Relaxed crystal structures

Li5N (P6/mmm), relaxed in r2SCAN:
{"group": "P6/mmm", "cell": {"a": 3.521, "c": 9.738}, "sites": [["Li", "1a", 0, 0, 0], ["Li", "2d", "1/3", "2/3", 0.5], ["Li", "2e", 0, 0, 0.3035], ["N", "1b", 0, 0, 0.5]]}

Li5N (R-3m), relaxed in r2SCAN:
{"group": "R-3m", "cell": {"a": 3.542, "c": 26.772}, "sites": [["N", "3a", 0, 0, 0], ["Li", "6c", 0, 0, 0.0714], ["Li", "6c", 0, 0, 0.3283], ["Li", "3b", 0, 0, 0.5]]}

Li5N (Immm), relaxed in r2SCAN:
{"group": "Immm", "cell": {"a": 3.769, "b": 3.788, "c": 11.89}, "sites": [["N", "2a", 0, 0, 0], ["Li", "2d", 0, 0.5, 0], ["Li", "4i", 0, 0, 0.1813], ["Li", "4j", 0.5, 0, 0.0833]]}

Li5N (C2/m), no spin, relaxed in r2SCAN:
{"group": "C2/m", "cell": {"a": 11.826, "b": 3.642, "c": 3.894, "beta": 101.42}, "sites": [["N", "2a", 0, 0, 0], ["Li", "2c", 0, 0, 0.5], ["Li", "4i", 0.1708, 0, 0.2399], ["Li", "4i", 0.0782, 0.5, -0.0953]]}

Li5N (C2/c), relaxed in r2SCAN:
{"group": "C2/c", "cell": {"a": 9.295, "b": 6.615, "c": 6.434, "beta": 103.67}, "sites": [["N", "4e", 0, 0.0852, 0.25], ["Li", "4e", 0, 0.3768, 0.25], ["Li", "8f", 0.2106, 0.0769, 0.3152], ["Li", "8f", 0.0137, 0.1543, 0.9476]]}

Li5N (Pmmm), relaxed in r2SCAN:
{"group": "Pmmm", "cell": {"a": 3.59, "b": 6.295, "c": 46.008}, "sites": [["N", "2q", 0, 0, 0.0419], ["N", "2q", 0, 0, 0.1256], ["N", "2q", 0, 0, 0.2092], ["N", "2t", 0.5, 0.5, 0.0419], ["N", "2t", 0.5, 0.5, 0.1259], ["N", "2t", 0.5, 0.5, 0.21], ["Li", "1a", 0, 0, 0], ["Li", "1f", 0.5, 0.5, 0], ["Li", "2q", 0, 0, 0.0837], ["Li", "2q", 0, 0, 0.1674], ["Li", "2q", 0, 0, 0.2502], ["Li", "2t", 0.5, 0.5, 0.0839], ["Li", "2t", 0.5, 0.5, 0.1678], ["Li", "2t", 0.5, 0.5, 0.2517], ["Li", "4u", 0, 0.3342, 0.0419], ["Li", "4u", 0, 0.3342, 0.1259], ["Li", "4u", 0, 0.3344, 0.2102], ["Li", "4v", 0.5, 0.1658, 0.0419], ["Li", "4v", 0.5, 0.1658, 0.1256], ["Li", "4v", 0.5, 0.1661, 0.2093], ["Li", "4u", 0, 0.2592, 0.304], ["Li", "2s", 0.5, 0, 0.3426], ["Li", "2t", 0.5, 0.5, 0.3445], ["Li", "4u", 0, 0.2472, 0.382], ["Li", "2s", 0.5, 0, 0.4216], ["Li", "2t", 0.5, 0.5, 0.4212], ["Li", "4u", 0, 0.2501, 0.4607], ["Li", "1d", 0.5, 0, 0.5], ["Li", "1h", 0.5, 0.5, 0.5]]}

Li5N (C2/m), relaxed in r2SCAN:
{"group": "C2/m", "cell": {"a": 5.201, "b": 14.828, "c": 5.039, "beta": 86.3}, "sites": [["N", "4g", 0, 0.1097, 0], ["Li", "4i", 0.1385, 0, 0.1692], ["Li", "8j", 0.1544, 0.19, 0.2312], ["Li", "8j", 0.2952, 0.106, 0.7545]]}

Li5N (P42/mnm), relaxed in r2SCAN:
{"group": "P4_2/mnm", "cell": {"a": 10.052, "c": 3.853}, "sites": [["N", "4f", 0.1226, 0.1226, 0], ["Li", "4f", 0.2577, 0.2577, 0], ["Li", "4g", 0.0723, 0.9277, 0], ["Li", "4g", 0.6249, 0.3751, 0], ["Li", "8i", 0.2986, 0.0218, 0]]}

Li5N (C2/m), relaxed in r2SCAN:
{"group": "C2/m", "cell": {"a": 163.117, "b": 3.584, "c": 3.844, "beta": 90.81}, "sites": [["N", "2a", 0, 0, 0], ["N", "4i", 0.0192, 0.5, 0.0126], ["N", "4i", 0.0384, 0, 0.0252], ["N", "4i", 0.0576, 0.5, 0.0376], ["N", "4i", 0.0768, 0, 0.0496], ["N", "4i", 0.0959, 0.5, 0.0569], ["N", "4i", 0.1151, 0, 0.0632], ["Li", "2c", 0, 0, 0.5], ["Li", "4i", 0.0192, 0.5, 0.5126], ["Li", "4i", 0.0384, 0, 0.5252], ["Li", "4i", 0.0576, 0.5, 0.5376], ["Li", "4i", 0.0767, 0, 0.5495], ["Li", "4i", 0.0958, 0.5, 0.5571], ["Li", "4i", 0.1152, 0, 0.5613], ["Li", "4i", 0.0064, 0.5, -0.0162], ["Li", "4i", 0.0128, 0, 0.0289], ["Li", "4i", 0.0256, 0, -0.0039], ["Li", "4i", 0.032, 0.5, 0.0421], ["Li", "4i", 0.0448, 0.5, 0.0075], ["Li", "4i", 0.0512, 0, 0.056], ["Li", "4i", 0.0639, 0, 0.0173], ["Li", "4i", 0.0704, 0.5, 0.0715], ["Li", "4i", 0.0831, 0.5, 0.0232], ["Li", "4i", 0.0896, 0, 0.0885], ["Li", "4i", 0.1024, 0, 0.0046], ["Li", "4i", 0.1086, 0.5, 0.132], ["Li", "4i", 0.1207, 0.5, 0.9576], ["Li", "4i", 0.128, 0, 0.2056], ["Li", "4i", 0.1386, 0.5, 0.685], ["Li", "4i", 0.1476, 0, 0.1895], ["Li", "4i", 0.1578, 0.5, 0.6958], ["Li", "4i", 0.1672, 0, 0.2014], ["Li", "4i", 0.1771, 0.5, 0.7071], ["Li", "4i", 0.1867, 0, 0.2126], ["Li", "4i", 0.1965, 0.5, 0.7182], ["Li", "4i", 0.2062, 0, 0.224], ["Li", "4i", 0.2159, 0.5, 0.7298], ["Li", "4i", 0.2257, 0, 0.2357], ["Li", "4i", 0.2354, 0.5, 0.7414], ["Li", "4i", 0.2452, 0, 0.2471]]}

Li5N (C2/c), relaxed in r2SCAN:
{"group": "C2/c", "cell": {"a": 6.717, "b": 9.204, "c": 6.431, "beta": 101.72}, "sites": [["N", "4e", 0, 0.0645, 0.25], ["Li", "4e", 0, 0.2728, 0.25], ["Li", "8f", 0.2899, 0.0647, 0.3128], ["Li", "8f", 0.0247, 0.1082, 0.9477]]}

Li5N (Pmmm), relaxed in r2SCAN:
{"group": "Pmmm", "cell": {"a": 6.307, "b": 3.849, "c": 46.824}, "sites": [["N", "1a", 0, 0, 0], ["N", "2s", 0.5, 0, 0.0385], ["N", "2q", 0, 0, 0.0768], ["N", "2s", 0.5, 0, 0.1156], ["N", "2q", 0, 0, 0.1533], ["N", "2s", 0.5, 0, 0.1941], ["N", "2q", 0, 0, 0.2282], ["Li", "1e", 0, 0.5, 0], ["Li", "2t", 0.5, 0.5, 0.0385], ["Li", "2r", 0, 0.5, 0.0769], ["Li", "2t", 0.5, 0.5, 0.1156], ["Li", "2r", 0, 0.5, 0.1537], ["Li", "2t", 0.5, 0.5, 0.195], ["Li", "2r", 0, 0.5, 0.2306], ["Li", "2i", 0.334, 0, 0], ["Li", "4w", 0.1658, 0, 0.0385], ["Li", "4w", 0.334, 0, 0.077], ["Li", "4w", 0.1656, 0, 0.1154], ["Li", "4w", 0.3345, 0, 0.1539], ["Li", "4w", 0.1656, 0, 0.1916], ["Li", "4w", 0.3084, 0, 0.2317], ["Li", "2q", 0, 0, 0.2698], ["Li", "2s", 0.5, 0, 0.2909], ["Li", "4x", 0.233, 0.5, 0.3189], ["Li", "2q", 0, 0, 0.3551], ["Li", "2s", 0.5, 0, 0.356], ["Li", "4x", 0.25, 0.5, 0.391], ["Li", "2q", 0, 0, 0.4269], ["Li", "2s", 0.5, 0, 0.4278], ["Li", "4x", 0.2492, 0.5, 0.4637], ["Li", "1c", 0, 0, 0.5], ["Li", "1d", 0.5, 0, 0.5]]}

Li5N (Pmma), relaxed in r2SCAN:
{"group": "Pmma", "cell": {"a": 6.286, "b": 46.303, "c": 3.582}, "sites": [["Li", "2e", 0.25, 0, 0.25], ["Li", "2f", 0.25, 0.5, 0.5002], ["Li", "4g", 0, 0.3012, 0], ["Li", "4g", 0, 0.3802, 0], ["Li", "4g", 0, 0.4602, 0], ["Li", "4k", 0.25, 0.0833, 0.25], ["Li", "4k", 0.25, 0.1666, 0.2511], ["Li", "4k", 0.25, 0.2493, 0.2879], ["Li", "4k", 0.25, 0.3409, 0.5006], ["Li", "4k", 0.25, 0.4204, 0.5], ["Li", "8l", 0.0842, 0.0416, 0.75], ["Li", "8l", 0.0842, 0.1249, 0.75], ["Li", "8l", 0.0841, 0.2084, 0.7522], ["N", "4k", 0.25, 0.0416, 0.25], ["N", "4k", 0.25, 0.1249, 0.25], ["N", "4k", 0.25, 0.2083, 0.2529]]}

Li5N (C2/c), relaxed in r2SCAN:
{"group": "C2/c", "cell": {"a": 11.644, "b": 5.3, "c": 5.304, "beta": 89.78}, "sites": [["Li", "4a", 0, 0, 0], ["Li", "8f", 0.0869, 0.454, 0.449], ["Li", "8f", 0.1709, 0.1634, 0.771], ["N", "4e", 0, 0.7248, 0.25]]}
